Relaxed crystal structures

Ba5ZrNb3O13 (I4mm), relaxed in r2SCAN:
{"group": "I4mm", "cell": {"a": 4.131, "c": 38.108}, "sites": [["Ba", "2a", 0, 0, 0.5], ["Ba", "2a", 0, 0, 0.6071], ["Ba", "2a", 0, 0, 0.3942], ["Ba", "2a", 0, 0, 0.7157], ["Ba", "2a", 0, 0, 0.2893], ["Nb", "2a", 0, 0, 0.0535], ["Nb", "2a", 0, 0, 0.9468], ["Nb", "2a", 0, 0, 0.8397], ["Zr", "2a", 0, 0, 0.1639], ["O", "2a", 0, 0, 0.0007], ["O", "2a", 0, 0, 0.1073], ["O", "2a", 0, 0, 0.8927], ["O", "2a", 0, 0, 0.7862], ["O", "2a", 0, 0, 0.2193], ["O", "4b", 0, 0.5, 0.0539], ["O", "4b", 0, 0.5, 0.9468], ["O", "4b", 0, 0.5, 0.8396], ["O", "4b", 0, 0.5, 0.1633]]}

Ba5Nb3O11 (P4/mmm), relaxed in r2SCAN:
{"group": "P4/mmm", "cell": {"a": 4.092, "c": 17.604}, "sites": [["Ba", "2h", 0.5, 0.5, 0.1157], ["Ba", "2h", 0.5, 0.5, 0.3453], ["Ba", "1b", 0, 0, 0.5], ["Nb", "1a", 0, 0, 0], ["Nb", "2g", 0, 0, 0.2332], ["O", "2f", 0, 0.5, 0], ["O", "2g", 0, 0, 0.1177], ["O", "2g", 0, 0, 0.3496], ["O", "4i", 0, 0.5, 0.2335], ["O", "1d", 0.5, 0.5, 0.5]]}

Ba2NbO4 (P4/mmm), relaxed in r2SCAN:
{"group": "P4/mmm", "cell": {"a": 4.079, "c": 13.55}, "sites": [["Ba", "1c", 0.5, 0.5, 0], ["Ba", "2h", 0.5, 0.5, 0.2984], ["Ba", "1b", 0, 0, 0.5], ["Nb", "2g", 0, 0, 0.152], ["O", "1a", 0, 0, 0], ["O", "2g", 0, 0, 0.3048], ["O", "4i", 0, 0.5, 0.1521], ["O", "1d", 0.5, 0.5, 0.5]]}

Ba5Nb2O9 (I4/mmm), relaxed in r2SCAN:
{"group": "I4/mmm", "cell": {"a": 4.064, "c": 32.566}, "sites": [["Ba", "2b", 0, 0, 0.5], ["Ba", "4e", 0, 0, 0.3749], ["Ba", "4e", 0, 0, 0.2093], ["Nb", "4e", 0, 0, 0.0634], ["O", "2a", 0, 0, 0], ["O", "4e", 0, 0, 0.1271], ["O", "4e", 0, 0, 0.2916], ["O", "8g", 0, 0.5, 0.0634]]}

KBa6Nb3O13 (P4mm), relaxed in r2SCAN:
{"group": "P4mm", "cell": {"a": 4.046, "c": 23.007}, "sites": [["K", "1b", 0.5, 0.5, 0.0882], ["Ba", "1b", 0.5, 0.5, 0.2613], ["Ba", "1a", 0, 0, 0.3813], ["Ba", "1b", 0.5, 0.5, 0.4982], ["Ba", "1a", 0, 0, 0.6147], ["Ba", "1b", 0.5, 0.5, 0.735], ["Ba", "1b", 0.5, 0.5, 0.9146], ["Nb", "1a", 0, 0, 0.0025], ["Nb", "1a", 0, 0, 0.1747], ["Nb", "1a", 0, 0, 0.8224], ["O", "1a", 0, 0, 0.0894], ["O", "1a", 0, 0, 0.2649], ["O", "1b", 0.5, 0.5, 0.3822], ["O", "1a", 0, 0, 0.4993], ["O", "1b", 0.5, 0.5, 0.6175], ["O", "1a", 0, 0, 0.7332], ["O", "1a", 0, 0, 0.9106], ["O", "2c", 0.5, 0, 0.9994], ["O", "2c", 0.5, 0, 0.1781], ["O", "2c", 0.5, 0, 0.8218]]}

Ba3Nb3O6(BO3)2 (P-62m), relaxed in r2SCAN:
{"group": "P-62m", "cell": {"a": 9.009, "c": 3.96}, "sites": [["Ba", "3g", 0.6015, 0, 0.5], ["Nb", "3f", 0.2448, 0, 0], ["B", "2c", "1/3", "2/3", 0], ["O", "3g", 0.2703, 0, 0.5], ["O", "3f", 0.8152, 0, 0], ["O", "6j", 0.5219, 0.1756, 0]]}

RaBa4Nb2O9 (I4mm), relaxed in r2SCAN:
{"group": "I4mm", "cell": {"a": 4.075, "c": 32.807}, "sites": [["Ba", "2a", 0, 0, 0.5], ["Ba", "2a", 0, 0, 0.6239], ["Ba", "2a", 0, 0, 0.3764], ["Ra", "2a", 0, 0, 0.2099], ["Ba", "2a", 0, 0, 0.793], ["Nb", "2a", 0, 0, 0.0629], ["Nb", "2a", 0, 0, 0.9372], ["O", "2a", 0, 0, 0.0001], ["O", "2a", 0, 0, 0.1257], ["O", "2a", 0, 0, 0.8741], ["O", "2a", 0, 0, 0.2946], ["O", "2a", 0, 0, 0.7088], ["O", "4b", 0, 0.5, 0.063], ["O", "4b", 0, 0.5, 0.9373]]}

Ba5Nb2O9 (P63/mmc), relaxed in r2SCAN:
{"group": "P6_3/mmc", "cell": {"a": 6.071, "c": 18.403}, "sites": [["Ba", "2d", "1/3", "2/3", 0.75], ["Ba", "4e", 0, 0, 0.1446], ["Ba", "4f", "1/3", "2/3", 0.9807], ["Nb", "4f", "1/3", "2/3", 0.1697], ["O", "6h", 0.1857, 0.3714, 0.25], ["O", "12k", 0.4906, 0.9812, 0.1194]]}

Ba5Nb2O9 (I4/mmm), relaxed in HSE06:
{"group": "I4/mmm", "cell": {"a": 4.048, "c": 32.451}, "sites": [["Ba", "2b", 0, 0, 0.5], ["Ba", "4e", 0, 0, 0.3754], ["Ba", "4e", 0, 0, 0.2091], ["Nb", "4e", 0, 0, 0.0632], ["O", "2a", 0, 0, 0], ["O", "4e", 0, 0, 0.1269], ["O", "4e", 0, 0, 0.2914], ["O", "8g", 0, 0.5, 0.0634]]}

Ba5Nb2O9 (P63/mmc), relaxed in HSE06:
{"group": "P6_3/mmc", "cell": {"a": 6.073, "c": 18.377}, "sites": [["Ba", "2d", "1/3", "2/3", 0.75], ["Ba", "4e", 0, 0, 0.145], ["Ba", "4f", "1/3", "2/3", 0.9788], ["Nb", "4f", "1/3", "2/3", 0.1697], ["O", "6h", 0.1868, 0.3736, 0.25], ["O", "12k", 0.4898, 0.9796, 0.1201]]}
